Relaxed surfaces of Ag3SnTe4 (I-42m)

Miller indices refer to the conventional cell with roughly a = 6.4 Å, c = 12.8 Å. A slab's termination, or an adsorbate's site, needn't be the most stable one. Unless it was free, the lattice is the bulk crystal's, which may come from another functional.

A (101) slab (18 Ag, 6 Sn and 24 Te atoms), relaxed in r2SCAN:
48
Lattice="6.3625 0 0 0 14.4214 0 0 0 31.5293" pbc="T T F"
Te 2.099 12.261 7.519
Ag 0.207 14.011 8.149
Te 4.154 5.94 8.177
Te 2.095 7.638 9.05
Ag 0.216 11.177 9.022
Te 4.559 1.002 9.127
Ag 3.472 3.552 9.289
Sn 3.18 13.11 9.964
Sn 6.332 5.969 10.186
Te 1.256 3.601 10.801
Te 4.691 10.902 10.827
Ag 6.097 1.282 11.409
Ag 3.086 8.636 11.453
Te 1.578 13.816 12.131
Te 4.831 6.723 12.378
Ag 3.168 4.476 12.682
Ag 6.344 11.677 12.949
Te 4.701 2.298 13.594
Te 1.599 9.506 13.607
Ag 3.188 0.109 14.275
Ag 0.108 7.392 14.522
Te 1.627 5.144 14.954
Te 4.767 12.427 15.11
Sn 0.014 2.989 15.731
Sn 3.196 10.222 15.798
Te 1.586 0.784 16.419
Te 4.808 8.067 16.576
Ag 3.29 5.819 17.007
Ag 0.007 13.102 17.254
Te 4.78 3.706 17.923
Te 1.519 10.913 17.936
Ag 3.162 1.534 18.58
Ag 6.349 8.735 18.847
Te 1.65 6.488 19.151
Te 4.76 13.816 19.399
Ag 6.268 4.575 20.076
Ag 2.916 11.929 20.12
Te 1.51 2.309 20.703
Te 4.437 9.61 20.729
Sn 3.151 7.242 21.343
Sn 6.361 0.102 21.565
Ag 0.291 9.659 22.24
Te 1.378 12.209 22.402
Ag 3.397 2.034 22.507
Te 5.276 5.573 22.48
Te 0.973 7.272 23.352
Ag 3.388 13.622 23.38
Te 5.28 0.95 24.01

A (101) slab (9 Ag, 3 Sn and 12 Te atoms), relaxed in r2SCAN with the first 12 atoms held:
24
Lattice="6.3625 0 0 -3.1812 7.2107 0 0 0 30.8339" pbc="T T F"
Ag 0 1.5 11.482
Te -1.601 6.571 12.214
Ag 3.181 4.404 12.91
Te 4.762 2.236 13.605
Ag 3.181 0.097 14.337
Te 1.601 5.177 15.051
Sn 0 3 15.765
Te 1.601 0.823 16.478
Ag 3.181 5.904 17.192
Te -1.601 3.764 17.924
Ag 3.181 1.597 18.62
Te 1.58 6.64 19.315
Te -1.033 5.109 7.606
Ag 3.323 6.638 8.379
Ag 3.547 3.67 9.006
Te 4.627 1.012 9.345
Sn 0.05 5.916 10.045
Te 1.567 3.69 10.809
Ag -0.178 4.64 20.146
Te 1.522 2.497 20.669
Sn -0.038 0.262 21.492
Ag 3.689 2.986 22.29
Te -1.533 5.447 22.375
Te 4.535 0.77 23.495

A (001) slab (6 Ag, 2 Sn and 8 Te atoms), relaxed in r2SCAN:
16
Lattice="6.3625 0 0 0 6.3625 0 0 0 27.342" pbc="T T F"
Te 1.911 1.399 8.787
Ag 0 3.181 8.848
Te 4.451 4.963 8.787
Ag 0 0 10.261
Sn 3.181 3.181 10.489
Te 4.876 1.588 12.09
Te 1.487 4.774 12.09
Ag 3.181 0 13.549
Ag 0 3.181 13.793
Te 1.695 1.593 15.252
Te 4.668 4.769 15.252
Sn 0 0 16.853
Ag 3.181 3.181 17.081
Ag 3.181 0 18.494
Te 5.093 1.782 18.555
Te 1.27 4.58 18.555

A (103) slab (18 Ag, 6 Sn and 24 Te atoms), relaxed in r2SCAN:
48
Lattice="6.3625 0 0 0 23.0613 0 0 0 25.1118" pbc="T T F"
Te 1.157 6.203 7.432
Te 2.024 10.494 8.139
Te 4.139 16.568 8.171
Sn 0.795 3.591 8.263
Te 4.924 21.627 8.619
Ag 0.266 8.53 8.722
Ag 3.936 19.143 9.009
Te 1.88 15.286 9.072
Te 4.516 3.414 9.343
Ag 3.75 0.813 9.614
Ag 2.731 5.6 9.599
Ag 0.087 11.536 9.586
Ag 6.174 16.947 10.045
Te 4.589 7.624 10.216
Te 1.548 19.043 10.473
Sn 3.145 9.988 10.64
Sn 0.058 21.379 10.913
Te 4.55 12.323 11.244
Te 1.544 0.652 11.255
Ag 6.133 2.812 11.515
Ag 2.631 14.547 11.581
Te 1.491 4.989 12.003
Te 4.618 16.504 12.298
Ag 6.303 7.254 12.38
Ag 3.122 18.803 12.732
Te 1.437 9.553 12.814
Te 4.672 21.068 13.109
Ag 5.812 11.51 13.531
Ag 2.952 0.184 13.597
Te 4.725 2.344 13.857
Te 1.369 13.734 13.868
Sn 3.239 4.678 14.199
Sn 6.326 16.069 14.471
Te 4.729 7.013 14.639
Te 1.408 18.433 14.896
Ag 2.992 9.11 15.067
Ag 0.569 2.182 15.498
Ag 3.268 14.521 15.525
Ag 5.912 20.457 15.513
Te 1.335 22.643 15.769
Te 5.061 10.771 16.04
Ag 0.754 6.914 16.103
Ag 3.447 17.527 16.39
Te 1.743 4.43 16.493
Sn 3.976 22.465 16.848
Te 0.958 9.489 16.941
Te 5.205 15.562 16.973
Te 4.339 19.854 17.68
